Relaxed point defects in Ba4Ti3O10 (Fmm2)

Each is one defect in a periodic cell, named by the atoms that it adds and removes. Nearby atoms may have rearranged, and its site needn't be the most stable one. Unless it was free, the lattice is the bulk crystal's, which may come from another functional.

One interstitial Ca atom (Ba20CaO50Ti15, charge +2), loosely relaxed in r2SCAN:
86
Lattice="8.5529 0 2.8616 -2.851 0 8.5847 -2.851 -14.5815 0" pbc="T T T"
O -1.42 -10.567 1.493
O 1.468 -10.6 1.549
O 1.398 -3.974 1.512
O 1.415 -0.009 1.529
O 4.304 -0.007 1.526
Ti -2.841 -14.56 2.78
Ti -2.838 -10.612 2.75
Ti 5.628 -3.971 2.797
Ti 0.014 -3.906 2.82
Ti 5.695 -0.01 2.789
O -2.817 -12.611 2.93
Ba 0.011 -12.616 2.874
Ba 5.72 -12.633 2.868
Ti 2.853 -10.632 2.885
Ba 0.016 -8.701 2.875
Ba 5.741 -8.71 2.887
O 0.011 -5.897 2.938
Ba 2.857 -5.898 2.85
Ba 2.851 -1.958 2.862
O 5.674 -1.99 2.932
O 2.834 -12.619 2.974
O 2.886 -8.677 2.976
O 5.661 -5.918 2.978
O 0.017 -1.973 2.963
O -1.382 -10.594 4.376
O 1.401 -10.559 4.419
O 4.303 -10.638 4.379
O -1.43 -3.986 4.418
O 4.283 -3.959 4.387
O 1.518 -3.926 4.36
O 7.131 -3.921 4.441
O -1.447 -0.012 4.406
O 1.472 -0.009 4.405
O 4.25 -0.007 4.406
O 7.172 -0.014 4.396
Ba -3.046 -8.878 5.525
Ba 0.226 -5.733 5.543
Ba -2.835 -12.654 5.729
Ba 2.846 -12.639 5.739
Ti -0.035 -10.617 5.698
Ti 2.928 -3.975 5.67
Ba 0.019 -1.955 5.745
Ba 5.718 -1.956 5.746
Ti 2.859 -0.022 5.655
O -0.003 -12.567 5.814
Ba 2.826 -8.709 5.753
O 5.68 -8.679 5.76
O 2.893 -5.913 5.78
Ba 5.709 -5.892 5.78
O 2.88 -1.982 5.84
O -0.076 -8.553 5.891
O -2.764 -6.042 5.892
O 4.229 -10.682 7.208
O -4.206 -10.612 7.239
O -1.414 -10.58 7.243
Ca -1.414 -7.296 7.227
O -1.418 -4.024 7.249
O 1.456 -10.632 7.266
O 1.396 -4.011 7.262
O 4.335 -4.041 7.268
O -1.383 -0.015 7.265
O 1.405 -0.009 7.267
O 4.317 -0.009 7.272
Ti 2.852 -10.687 8.527
Ti -2.809 -10.627 8.507
Ti -0.028 -4.009 8.502
Ti 0.008 -0.032 8.52
Ti 5.707 -0.028 8.519
Ba 0 -12.647 8.611
O -2.755 -8.541 8.572
O -0.08 -6.055 8.585
Ba 2.856 -5.901 8.607
Ti 5.736 -4.002 8.568
Ba -2.863 -1.96 8.592
O -0.004 -2.016 8.648
Ba 2.855 -1.989 8.597
O -2.826 -12.574 8.658
O 2.865 -12.631 8.685
O 2.871 -8.707 8.671
O 5.711 -2.029 8.684
Ba 0.22 -8.889 8.84
Ba -3.084 -5.711 8.832
O 1.411 -4.03 10.089
O 4.222 -3.998 10.116
O 4.249 -0.013 10.126
O 1.447 -10.668 10.162

One interstitial Ca atom (Ba20CaO50Ti15), loosely relaxed in r2SCAN:
86
Lattice="8.5529 0 2.8616 -2.851 0 8.5847 -2.851 -14.5815 0" pbc="T T T"
O -1.445 -10.58 1.447
O -1.457 -14.565 1.462
O 1.363 -10.458 1.516
O 1.402 -3.997 1.502
O 4.262 -0.137 1.593
Ti -2.859 -14.555 2.809
O 2.844 -12.615 2.825
Ti -0.002 -4.003 2.828
O -2.842 -12.604 2.916
Ba 0.028 -12.57 2.851
Ba 5.645 -12.571 2.862
Ti -2.844 -10.561 2.906
Ba -0.018 -8.668 2.907
Ba 5.695 -8.667 2.929
O 2.839 -8.569 2.942
O 5.701 -5.952 2.941
O 0.008 -5.942 2.933
Ba 2.846 -5.841 2.924
Ti 5.682 -4.013 2.86
O 0.008 -1.976 2.924
Ba 2.835 -2.003 2.875
Ti 5.692 -0.05 2.923
Ti 2.856 -10.499 2.988
O 5.697 -2.03 3.007
O -1.37 -14.571 4.327
O -1.397 -10.59 4.322
O 1.425 -10.567 4.344
O -4.231 -14.566 4.398
O 1.424 -14.569 4.374
O 4.272 -14.569 4.412
O 4.251 -10.584 4.357
O -1.438 -4.006 4.358
O 1.452 -3.997 4.37
O 4.266 -4.021 4.373
O 7.152 -4.009 4.378
Ti 2.832 -0.038 5.603
Ti -0.002 -10.501 5.7
Ba -2.84 -8.668 5.744
O 0.009 -8.566 5.748
Ba 0.019 -5.842 5.72
Ti 2.856 -4.013 5.698
Ba 0.025 -1.997 5.719
Ba -2.808 -12.569 5.776
Ba 2.826 -12.575 5.793
Ba 2.878 -8.667 5.784
O 5.708 -8.631 5.773
O -2.829 -5.945 5.799
O 2.852 -5.944 5.814
Ba 5.704 -5.887 5.758
O 2.87 -2.003 5.753
Ba 5.715 -2.004 5.76
O 0.007 -12.628 5.884
O -4.282 -14.571 7.231
O -4.278 -10.586 7.196
O 4.293 -10.581 7.228
O -1.464 -10.452 7.155
O 1.475 -10.468 7.16
O -1.396 -4.002 7.224
O 1.412 -3.981 7.231
O 4.311 -3.992 7.23
O 1.333 -0.152 7.166
O 4.407 -0.156 7.201
Ti 5.807 -0.043 8.532
Ba 0.005 -13.484 8.596
O -2.743 -12.638 8.633
O 2.752 -12.627 8.645
Ca -0.001 -10.966 8.642
Ti -2.924 -10.483 8.636
Ti 2.929 -10.504 8.621
O -2.878 -8.565 8.623
O 2.877 -8.572 8.638
Ba 0.011 -8.277 8.624
Ba 2.895 -5.854 8.625
Ba -2.889 -5.84 8.61
Ti 5.734 -4.012 8.563
Ti -0.023 -3.945 8.555
Ba 2.867 -2.13 8.616
Ba -2.882 -2.002 8.615
Ti -0.111 -0.007 8.554
O 0.014 -5.896 8.678
O -0.044 -2.01 8.663
O 5.77 -2.016 8.674
O 1.463 -10.447 10.117
O 1.451 -3.98 10.102
O 4.257 -3.993 10.095
O 4.28 -0.135 10.189

One interstitial Ca atom (Ba20CaO50Ti15, charge +1, atomic moments summing to 0.9 μB), loosely relaxed in r2SCAN:
86
Lattice="8.5529 0 2.8616 -2.851 0 8.5847 -2.851 -14.5815 0" pbc="T T T"
O -1.444 -10.583 1.44
O -1.454 -14.568 1.471
O 1.347 -10.441 1.513
O 1.402 -3.994 1.521
O 4.276 -0.131 1.602
Ti -2.85 -14.563 2.779
Ba 0.029 -12.577 2.843
O 2.839 -12.581 2.816
Ti 0 -4.009 2.802
Ti 5.683 -4.015 2.834
O -2.84 -12.594 2.917
Ba 5.643 -12.577 2.857
Ti -2.85 -10.57 2.905
Ba -0.021 -8.653 2.911
Ba 5.675 -8.653 2.932
O 0.008 -5.932 2.94
O 5.699 -5.94 2.949
Ba 2.848 -5.849 2.921
O 0.007 -1.964 2.926
Ba 2.836 -2 2.863
Ti 5.692 -0.063 2.897
Ti 2.855 -10.51 3.002
O 2.831 -8.576 2.951
O 5.696 -2.022 3.014
O -1.367 -14.571 4.328
O -1.396 -10.587 4.331
O -4.219 -14.568 4.404
O 1.426 -14.568 4.383
O 4.275 -14.56 4.418
O 1.419 -10.578 4.355
O 4.248 -10.581 4.359
O -1.432 -4.001 4.372
O 1.46 -3.994 4.383
O 4.265 -4.015 4.39
O 7.159 -4.006 4.39
Ti 2.839 -0.033 5.577
Ti -0.009 -10.496 5.697
Ba -2.841 -8.657 5.74
Ba 0.019 -5.848 5.716
Ti 2.86 -4.009 5.669
Ba 0.031 -1.997 5.711
Ba 5.719 -2.005 5.749
Ba -2.804 -12.575 5.769
Ba 2.828 -12.585 5.789
Ba 2.874 -8.659 5.783
O 0.008 -8.581 5.754
O 5.705 -8.644 5.775
O -2.831 -5.936 5.806
O 2.853 -5.934 5.823
Ba 5.706 -5.893 5.751
O 2.868 -2.002 5.762
O 0.003 -12.648 5.897
O -4.288 -14.574 7.235
O -4.277 -10.582 7.198
O 4.288 -10.587 7.231
O -1.47 -10.459 7.164
O 1.466 -10.471 7.177
O -1.392 -4.004 7.233
O 1.412 -3.98 7.249
O 4.32 -3.99 7.246
O 1.318 -0.166 7.184
O 4.425 -0.167 7.205
Ti 5.739 -4.01 8.532
Ti -0.019 -3.943 8.522
Ti -0.108 -0.001 8.524
Ti 5.823 -0.044 8.505
Ba 0.016 -13.493 8.579
O -2.74 -12.658 8.631
O 2.755 -12.634 8.645
Ti -2.941 -10.459 8.635
Ti 2.927 -10.504 8.615
O -2.897 -8.566 8.616
O 2.881 -8.581 8.637
Ba 0.011 -8.281 8.637
Ba 2.896 -5.856 8.617
Ba -2.888 -5.843 8.604
Ba 2.867 -2.127 8.602
Ba -2.873 -2.001 8.607
Ca -0.015 -10.971 8.662
O 0.011 -5.89 8.689
O -0.046 -2.019 8.673
O 5.77 -2.016 8.681
O 1.463 -10.448 10.118
O 1.46 -3.979 10.115
O 4.252 -3.987 10.114
O 4.267 -0.131 10.211
